Relaxed structures from a DFT study of N at the Σ5 (210)[001] symmetric tilt grain boundary in fcc Cu

They can include metastable forms and reference structures, such as a clean host or a free molecule. Learned potentials proposed many of the starting structures, and made any amorphous part.

A slab (Cu180), relaxed in r2SCAN with the first 30 atoms held:
180
Lattice="10.727 0 0 3.5757 7.9954 0 0 0 36.25" pbc="T T F"
Cu 2.678 0.809 16.051
Cu 6.254 0.809 16.051
Cu 9.829 0.809 16.051
Cu 4.466 4.806 16.051
Cu 8.042 4.806 16.051
Cu 11.617 4.806 16.051
Cu 4.466 2.399 16.594
Cu 8.042 2.399 16.594
Cu 11.617 2.399 16.594
Cu 6.254 6.396 16.594
Cu 9.829 6.396 16.594
Cu 13.405 6.396 16.594
Cu 2.678 3.949 17.728
Cu 6.254 3.949 17.728
Cu 9.829 3.949 17.728
Cu 4.466 7.947 17.728
Cu 8.042 7.947 17.728
Cu 11.617 7.947 17.728
Cu 4.466 2.401 18.861
Cu 8.042 2.401 18.861
Cu 11.617 2.401 18.861
Cu 6.254 6.399 18.861
Cu 9.829 6.399 18.861
Cu 13.405 6.399 18.861
Cu 2.678 0.811 19.405
Cu 6.254 0.811 19.405
Cu 9.829 0.811 19.405
Cu 4.466 4.809 19.405
Cu 8.042 4.809 19.405
Cu 11.617 4.809 19.405
Cu 0.887 1.621 6.489
Cu 4.463 1.621 6.489
Cu 8.039 1.621 6.49
Cu 2.675 5.618 6.49
Cu 6.251 5.618 6.49
Cu 9.826 5.618 6.49
Cu 2.675 3.202 7.163
Cu 6.251 3.202 7.163
Cu 9.827 3.202 7.163
Cu 4.463 7.2 7.163
Cu 8.039 7.2 7.163
Cu 11.614 7.2 7.163
Cu 2.675 0.787 7.912
Cu 6.251 0.787 7.912
Cu 9.827 0.787 7.912
Cu 4.463 4.784 7.912
Cu 8.039 4.784 7.912
Cu 11.614 4.784 7.912
Cu 4.463 2.421 8.767
Cu 8.039 2.421 8.767
Cu 11.615 2.421 8.767
Cu 6.251 6.418 8.767
Cu 9.827 6.418 8.767
Cu 13.403 6.418 8.767
Cu 0.888 0.016 9.559
Cu 4.464 0.016 9.56
Cu 8.039 0.016 9.56
Cu 2.676 4.014 9.559
Cu 6.252 4.014 9.56
Cu 9.827 4.014 9.56
Cu 9.828 1.606 10.35
Cu 2.677 1.606 10.35
Cu 6.252 1.606 10.35
Cu 4.465 5.603 10.35
Cu 8.04 5.603 10.35
Cu 11.616 5.603 10.35
Cu 4.465 3.205 11.158
Cu 8.041 3.205 11.157
Cu 11.616 3.205 11.157
Cu 6.253 7.203 11.158
Cu 9.829 7.203 11.158
Cu 13.404 7.203 11.158
Cu 0.889 0.811 11.952
Cu 4.465 0.811 11.952
Cu 8.041 0.811 11.952
Cu 2.677 4.808 11.952
Cu 6.253 4.808 11.952
Cu 9.829 4.808 11.952
Cu 2.677 2.416 12.756
Cu 6.253 2.416 12.756
Cu 9.828 2.416 12.756
Cu 4.465 6.414 12.756
Cu 8.04 6.414 12.756
Cu 11.616 6.414 12.756
Cu 2.677 0.017 13.564
Cu 6.253 0.017 13.564
Cu 9.829 0.017 13.564
Cu 4.465 4.015 13.564
Cu 8.041 4.015 13.564
Cu 11.616 4.015 13.564
Cu 0.889 1.601 14.327
Cu 4.465 1.601 14.327
Cu 8.041 1.601 14.327
Cu 2.677 5.599 14.327
Cu 6.253 5.599 14.327
Cu 9.829 5.599 14.327
Cu 2.678 3.24 15.162
Cu 6.254 3.241 15.162
Cu 9.83 3.24 15.162
Cu 4.466 7.238 15.162
Cu 8.042 7.238 15.162
Cu 11.617 7.238 15.162
Cu 2.678 3.24 20.294
Cu 6.254 3.24 20.294
Cu 9.829 3.24 20.294
Cu 4.466 7.238 20.294
Cu 8.041 7.238 20.294
Cu 11.617 7.238 20.294
Cu 0.889 1.601 21.133
Cu 4.465 1.601 21.133
Cu 8.041 1.601 21.133
Cu 2.677 5.599 21.133
Cu 6.253 5.599 21.133
Cu 9.829 5.599 21.133
Cu 2.676 0.017 21.886
Cu 6.252 0.017 21.886
Cu 9.828 0.017 21.886
Cu 4.464 4.015 21.885
Cu 8.04 4.015 21.886
Cu 11.616 4.015 21.886
Cu 2.676 2.416 22.703
Cu 6.251 2.416 22.703
Cu 9.827 2.416 22.703
Cu 4.464 6.414 22.703
Cu 8.039 6.414 22.703
Cu 11.615 6.414 22.703
Cu 0.888 0.809 23.508
Cu 4.463 0.809 23.507
Cu 8.039 0.809 23.508
Cu 2.676 4.807 23.507
Cu 6.251 4.807 23.507
Cu 9.827 4.807 23.507
Cu 4.463 3.209 24.292
Cu 8.039 3.209 24.292
Cu 11.615 3.209 24.292
Cu 6.251 7.207 24.292
Cu 9.827 7.207 24.292
Cu 13.402 7.207 24.292
Cu 2.675 1.606 25.104
Cu 6.251 1.606 25.104
Cu 9.826 1.606 25.104
Cu 4.463 5.604 25.104
Cu 8.038 5.604 25.104
Cu 11.614 5.604 25.103
Cu 0.886 0.003 25.905
Cu 4.462 0.003 25.905
Cu 8.038 0.003 25.905
Cu 2.674 4 25.905
Cu 6.25 4.001 25.905
Cu 9.825 4.001 25.905
Cu 4.461 2.415 26.695
Cu 8.037 2.415 26.695
Cu 11.612 2.415 26.695
Cu 6.249 6.413 26.695
Cu 9.824 6.413 26.695
Cu 13.4 6.413 26.695
Cu 2.673 0.82 27.49
Cu 6.248 0.82 27.49
Cu 9.824 0.82 27.49
Cu 4.46 4.817 27.49
Cu 8.036 4.817 27.49
Cu 11.612 4.817 27.49
Cu 2.672 3.185 28.345
Cu 6.248 3.185 28.345
Cu 9.823 3.185 28.344
Cu 4.46 7.183 28.345
Cu 8.036 7.183 28.345
Cu 11.612 7.183 28.345
Cu 0.884 1.604 29.089
Cu 4.46 1.603 29.09
Cu 8.035 1.604 29.09
Cu 2.672 5.601 29.09
Cu 6.248 5.601 29.091
Cu 9.824 5.601 29.09
Cu 2.672 0.023 29.768
Cu 6.248 0.022 29.768
Cu 9.823 0.022 29.768
Cu 4.46 4.02 29.768
Cu 8.036 4.02 29.768
Cu 11.611 4.019 29.768
